Relaxed point defects in Hg3CdTe4 (P-43m)

Each is one defect in a periodic cell, named by the atoms that it adds and removes. Nearby atoms may have rearranged, and its site needn't be the most stable one. Unless it was free, the lattice is the bulk crystal's, which may come from another functional.

One interstitial H atom (Cd4HHg12Te16), relaxed in r2SCAN+rVV10 with the lattice free:
33
Lattice="6.6006 6.5772 6.5681 -6.5681 6.5772 -6.6006 -6.5503 6.5448 6.5503" pbc="T T T"
Te -4.948 8.165 -4.944
Hg -3.3 6.587 -3.266
Hg -6.617 9.827 -3.339
Te -11.452 11.459 -1.664
Te -1.622 8.165 -1.618
Te -4.921 11.389 -1.645
Cd -6.48 6.56 -0.086
Hg -3.26 3.273 0.033
Cd -0.002 6.494 0.006
Hg -9.786 9.851 -0.012
Cd -6.546 13.057 -0.02
Cd 0.028 13.071 0.004
Hg -3.227 9.827 0.051
Te -4.917 8.17 1.62
Te -8.2 11.491 1.635
Te -4.872 14.716 1.572
Te -1.649 4.917 1.658
Te -1.623 11.494 1.651
Hg -6.553 9.851 3.22
Hg -3.296 6.571 3.296
Hg 0.002 9.85 3.262
Hg -3.261 13.148 3.298
Hg -6.398 16.248 3.397
Hg 2.87 6.992 3.733
Te -1.57 8.139 4.906
Te -8.114 8.19 4.949
Te 1.712 11.435 4.891
Te -4.902 11.459 4.886
Te -1.585 14.747 4.919
Hg -3.395 9.671 6.433
Te -1.383 11.187 7.986
Te -4.914 14.768 8.116
H -2.33 12.202 8.933

One interstitial B atom (BCd8Hg24Te32), relaxed in r2SCAN+rVV10 with the lattice free:
65
Lattice="13.0783 0 0 0 13.0783 0 0 0 13.0645" pbc="T T T"
Hg 3.114 3.112 0.117
Hg 9.969 9.966 0.117
Te 8.109 1.689 1.594
Te 4.881 4.878 1.567
Te 11.392 4.972 1.594
Te 1.691 8.106 1.594
Te 8.203 8.2 1.567
Te 4.974 11.389 1.594
Te 1.423 1.421 1.845
Te 11.66 11.657 1.845
B 0.002 0 3.261
Hg 3.529 0 3.261
Hg 9.554 0 3.261
Hg 6.542 3.395 3.261
Hg 0.002 3.526 3.261
Hg 3.397 6.539 3.261
Hg 9.686 6.539 3.261
Hg 0.002 9.552 3.261
Hg 6.542 9.683 3.261
Te 11.66 1.421 4.677
Te 1.423 11.657 4.677
Te 4.974 1.689 4.928
Te 1.691 4.972 4.928
Te 11.392 8.106 4.928
Te 8.109 11.389 4.928
Te 8.203 4.878 4.955
Te 4.881 8.2 4.955
Hg 9.969 3.112 6.405
Hg 3.114 9.966 6.405
Hg 3.234 3.231 6.536
Cd 6.542 6.539 6.55
Hg 9.849 9.847 6.536
Cd 6.542 0 6.574
Cd 0.002 6.539 6.574
Cd 0.002 0 6.717
Te 8.191 1.664 8.124
Te 11.417 4.89 8.124
Te 1.666 8.188 8.124
Te 4.892 11.414 8.124
Te 1.656 1.653 8.236
Te 4.897 4.895 8.151
Te 8.186 8.183 8.151
Te 11.427 11.425 8.236
Hg 3.379 0 9.793
Hg 9.704 0 9.793
Hg 6.542 3.283 9.793
Hg 0.002 3.376 9.793
Hg 3.285 6.539 9.793
Hg 9.798 6.539 9.793
Hg 0.002 9.702 9.793
Hg 6.542 9.795 9.793
Te 11.427 1.653 11.35
Te 8.186 4.895 11.436
Te 4.897 8.183 11.436
Te 1.656 11.425 11.35
Te 4.892 1.664 11.463
Te 1.666 4.89 11.463
Te 11.417 8.188 11.463
Te 8.191 11.414 11.463
Cd 0.002 0 12.87
Cd 6.542 0 13.013
Cd 0.002 6.539 13.013
Cd 6.542 6.539 13.037
Hg 9.849 3.231 13.051
Hg 3.234 9.847 13.051

One interstitial F atom (Cd8FHg24Te32), relaxed in r2SCAN+rVV10 with the lattice free:
65
Lattice="13.0426 -0.0147 -0.0147 -0.0147 13.0426 -0.0148 -0.0147 -0.0147 13.0426" pbc="T T T"
Hg 9.747 3.201 -0.003
Hg 3.182 9.767 -0.003
Te 4.893 4.912 1.543
Te 1.624 1.644 1.602
Te 8.067 1.667 1.624
Te 11.416 4.883 1.553
Te 1.647 8.086 1.624
Te 8.135 8.154 1.6
Te 4.863 11.435 1.553
Te 11.395 11.415 1.573
Hg 3.255 -0.003 3.232
Hg 9.747 0.039 3.159
Hg 13.02 3.26 3.218
Hg 9.852 6.556 3.193
Hg 0.02 9.767 3.159
Hg 6.536 9.871 3.193
Hg 6.432 3.412 3.37
Hg 3.393 6.452 3.37
Te 11.416 1.595 4.84
Te 8.301 4.886 4.844
Te 4.867 8.32 4.844
Te 1.576 11.435 4.84
Te 4.893 1.585 4.87
Te 1.566 4.912 4.87
F 4.952 4.972 4.93
Te 11.415 8.199 4.856
Te 8.179 11.434 4.856
Cd 6.239 6.259 6.217
Hg 3.393 3.412 6.409
Cd 13.017 -0.021 6.506
Hg 9.852 3.235 6.514
Cd 12.993 6.523 6.48
Hg 9.69 9.709 6.539
Hg 3.216 9.871 6.514
Cd 6.503 13.013 6.48
Te 1.647 1.667 8.044
Te 7.988 8.008 7.966
Te 8.135 1.642 8.112
Te 1.623 8.154 8.112
Te 11.363 11.383 8.099
Te 11.415 4.898 8.157
Te 4.879 11.434 8.156
Te 4.867 4.886 8.278
Hg 3.182 0.039 9.725
Hg 9.756 -0.001 9.733
Hg 0.02 3.201 9.725
Hg 9.69 6.581 9.667
Hg 6.561 9.709 9.667
Hg -0.021 9.775 9.733
Hg 6.536 3.235 9.829
Hg 3.216 6.556 9.829
Te 11.363 8.141 11.34
Te 8.122 11.383 11.34
Te 4.863 1.595 11.393
Te 11.395 1.615 11.372
Te 1.576 4.883 11.393
Te 8.179 4.898 11.392
Te 4.879 8.199 11.392
Te 1.596 11.415 11.372
Cd 6.529 -0.021 12.994
Cd 13.022 -0.016 12.999
Hg 3.24 3.26 12.997
Cd 6.503 6.523 12.97
Cd 13.002 6.534 12.98
Hg 9.741 9.761 12.999

One interstitial C atom (CCd8Hg24Te32), relaxed in r2SCAN+rVV10 with the lattice free:
65
Lattice="13.0095 0.0283 -0.0221 0.0286 13.1068 0.0479 -0.022 0.0474 12.9162" pbc="T T T"
Hg 9.676 3.85 0.074
Hg 9.526 10.189 0.095
Te 2.19 0.564 0.842
Hg 2.906 3.904 1.198
Te 8.204 1.717 1.431
Te 8.277 8.075 1.489
Te 1.731 8.176 1.557
Te 5.044 11.402 1.602
C 1.622 2.307 1.651
Te 11.582 4.919 1.719
Te 11.292 11.5 1.805
Te 5.085 5.316 1.851
Hg 0.033 2.385 3.02
Hg 6.412 3.059 3.042
Hg 6.547 9.434 3.123
Hg 12.941 9.561 3.109
Hg 9.636 0.203 3.347
Hg 9.92 6.52 3.311
Hg 3.216 6.796 3.628
Hg 3.643 12.763 3.622
Te 1.422 4.92 4.624
Te 8.01 4.97 4.719
Te 7.965 11.51 4.705
Te 1.457 11.497 4.783
Te 4.712 1.83 4.879
Te 11.262 1.858 4.929
Te 11.286 8.32 4.972
Te 4.843 8.474 5.086
Cd 6.465 0.15 6.323
Cd 12.963 0.157 6.418
Cd 6.491 6.628 6.436
Cd 13.001 6.595 6.387
Hg 9.637 10.23 6.502
Hg 3.038 3.843 6.561
Hg 9.695 3.975 6.633
Hg 3.05 10.261 6.706
Te 8.334 1.671 7.835
Te 1.71 1.719 7.993
Te 1.787 8.086 8
Te 8.248 8.227 7.991
Te 5.04 4.897 8.131
Te 11.486 11.533 8.12
Te 4.964 11.659 8.155
Te 11.61 5.009 8.28
Hg 12.975 9.479 9.523
Hg 6.519 2.688 9.612
Hg 6.516 9.701 9.571
Hg 9.882 0.14 9.703
Hg 3.385 0.233 9.795
Hg 3.373 6.436 9.808
Hg 9.857 6.666 9.783
Hg 0.221 3.037 9.941
Te 8.014 4.932 11.046
Te 1.551 11.456 11.009
Te 8.017 11.627 11.15
Te 4.804 8.353 11.313
Te 11.282 8.417 11.438
Te 11.294 1.789 11.464
Te 4.697 1.985 11.504
Te 1.699 4.923 11.466
Cd 6.53 6.642 12.688
Cd 12.7 12.763 12.7
Cd 6.411 0.17 12.776
Cd 12.954 6.652 12.835
Hg 3.106 10.124 12.899

One interstitial N atom (Cd8Hg24NTe32, net moment 1 μB), relaxed in r2SCAN+rVV10 with the lattice free:
65
Lattice="13.1626 -0.0239 -0.0239 -0.0239 12.9582 0.0019 -0.0238 0.002 12.9582" pbc="T T T"
Cd 0.032 6.478 0.021
Cd 6.565 12.938 -0.004
Cd 0.102 0.097 0.111
Te 5.051 4.627 1.37
Te 11.494 4.728 1.484
Te 4.907 11.207 1.497
Te 11.582 11.194 1.478
Te 8.064 8.228 1.646
Te 8.126 1.646 1.66
Te 1.527 8.115 1.753
Te 1.452 1.85 1.865
Hg 3.363 6.29 2.737
Hg 3.149 12.877 2.846
Hg 9.724 6.374 2.864
Hg 9.866 12.842 2.887
Hg 6.524 3.437 3.452
Hg 13.042 9.887 3.531
Hg 6.514 10.002 3.489
Hg 12.748 3.777 3.791
Te 5.051 1.356 4.641
Te 11.494 1.47 4.743
Te 4.99 7.986 4.689
Te 11.328 8.025 4.695
Te 8.339 4.902 4.916
Te 1.762 11.392 4.909
Te 8.353 11.462 4.915
N 0.581 5.139 5.153
Te 2.552 5.296 5.31
Hg 3.363 2.723 6.305
Hg 3.226 9.368 6.336
Hg 9.724 2.85 6.388
Hg 9.761 9.532 6.44
Cd 0.032 0.007 6.492
Cd 6.574 6.49 6.504
Cd 12.8 6.529 6.543
Cd 6.56 12.909 6.56
Te 4.99 4.674 8
Te 11.328 4.681 8.039
Te 4.846 11.184 7.979
Te 11.531 11.212 7.99
Te 1.527 1.738 8.129
Te 1.465 8.087 8.101
Te 8.064 1.632 8.242
Te 8.071 8.171 8.185
Hg 3.226 6.321 9.383
Hg 3.185 12.881 9.444
Hg 9.761 6.426 9.546
Hg 9.839 12.844 9.479
Hg 13.042 3.517 9.901
Hg 0.004 9.874 9.888
Hg 6.437 9.909 9.924
Hg 6.514 3.475 10.016
Te 4.907 1.483 11.222
Te 11.582 1.464 11.209
Te 4.847 7.965 11.198
Te 11.531 7.976 11.226
Te 1.762 4.895 11.406
Te 1.721 11.417 11.431
Te 8.292 11.364 11.378
Te 8.353 4.901 11.477
Hg 3.149 2.832 12.892
Hg 9.866 2.872 12.856
Cd 6.56 6.546 12.924
Hg 3.185 9.43 12.895
Hg 9.839 9.465 12.858

One interstitial O atom (Cd8Hg24OTe32), relaxed in r2SCAN+rVV10 with the lattice free:
65
Lattice="12.9032 -0.0223 0.0159 -0.0222 12.9123 -0.0364 0.0155 -0.0359 13.0438" pbc="T T T"
Hg 9.737 3.101 0.04
Cd 12.835 12.849 0.02
Cd 12.796 6.526 0.064
Hg 3.259 9.539 0.054
Cd 6.723 12.721 0.182
Te 1.789 1.401 1.647
Te 4.506 4.99 1.562
Te 8.207 7.82 1.643
Te 4.632 11.472 1.625
Te 11.074 5.001 1.696
Te 1.773 7.821 1.729
Te 11.002 11.46 1.68
Te 8.419 1.371 1.868
Hg 6.301 3.03 1.913
Hg 12.836 9.647 2.524
Hg 12.876 3.177 2.617
Hg 6.392 9.621 2.582
Hg 3.234 6.361 4.041
Hg 9.638 6.405 4.005
Hg 3.273 12.882 3.96
Hg 9.741 12.787 4.191
Te 7.769 4.58 4.718
Te 5.115 1.81 4.79
Te 1.383 11.125 4.803
Te 1.417 4.55 4.913
Te 5.026 8.223 4.866
Te 11.473 8.213 4.861
Te 7.826 11.019 4.913
Te 11.545 1.77 4.963
Hg 9.551 3.241 6.412
Cd 6.404 -0.009 6.539
Hg 3.316 3.109 6.525
Cd 6.512 6.385 6.467
Cd 12.87 6.384 6.515
Hg 3.181 9.702 6.462
Cd 0.1 -0.003 6.611
Hg 9.682 9.607 6.564
Te 1.793 7.849 8.114
Te 8.288 1.363 8.163
Te 4.659 5.036 8.153
Te 11.019 4.986 8.152
Te 8.246 7.794 8.213
Te 4.562 11.5 8.188
Te 11.115 11.453 8.178
Te 1.896 1.391 8.307
Hg 12.864 3.163 8.923
Hg 6.355 9.607 8.883
Hg 6.57 3.286 8.99
Hg 12.891 9.612 9.108
Hg 3.179 6.467 10.431
Hg 9.685 12.854 10.476
Hg 9.658 6.321 10.555
Hg 3.218 12.746 10.78
Te 4.749 2.06 11.209
Te 1.193 4.797 11.247
Te 5.059 8.205 11.338
Te 7.821 11.048 11.269
Te 11.556 1.729 11.372
Te 11.405 8.234 11.383
Te 7.868 4.488 11.451
Te 1.363 10.92 11.473
O 5.968 1.703 12.64
Hg 2.828 3.322 12.938
Cd 6.414 6.371 13.019
Hg 9.558 9.65 13.024
